Relaxed crystal structures

PaFeGe (F-43m), relaxed in r2SCAN:
{"group": "F-43m", "cell": {"a": 6.124}, "sites": [["Pa", "4a", 0, 0, 0], ["Fe", "4c", 0.25, 0.25, 0.25], ["Ge", "4b", 0.5, 0.5, 0.5]]}

FeScTe (F-43m), relaxed in r2SCAN:
{"group": "F-43m", "cell": {"a": 6.153}, "sites": [["Sc", "4a", 0, 0, 0], ["Fe", "4c", 0.25, 0.25, 0.25], ["Te", "4b", 0.5, 0.5, 0.5]]}

ThFeP (P63/mmc), relaxed in r2SCAN:
{"group": "P6_3/mmc", "cell": {"a": 3.95, "c": 8.375}, "sites": [["Th", "2a", 0, 0, 0], ["Fe", "2c", "1/3", "2/3", 0.25], ["P", "2d", "1/3", "2/3", 0.75]]}

HfFeP (Pnma), relaxed in r2SCAN:
{"group": "Pnma", "cell": {"a": 6.205, "b": 3.723, "c": 7.061}, "sites": [["Hf", "4c", 0.017, 0.25, 0.1839], ["Fe", "4c", 0.1497, 0.25, 0.5623], ["P", "4c", 0.2798, 0.25, 0.8855]]}

TiFeSb (P4/nmm), relaxed in r2SCAN:
{"group": "P4/nmm", "origin": 2, "cell": {"a": 4.16, "c": 6.153}, "sites": [["Fe", "2a", 0.75, 0.25, 0], ["Sb", "2c", 0.25, 0.25, 0.2756], ["Ti", "2c", 0.25, 0.25, 0.7449]]}
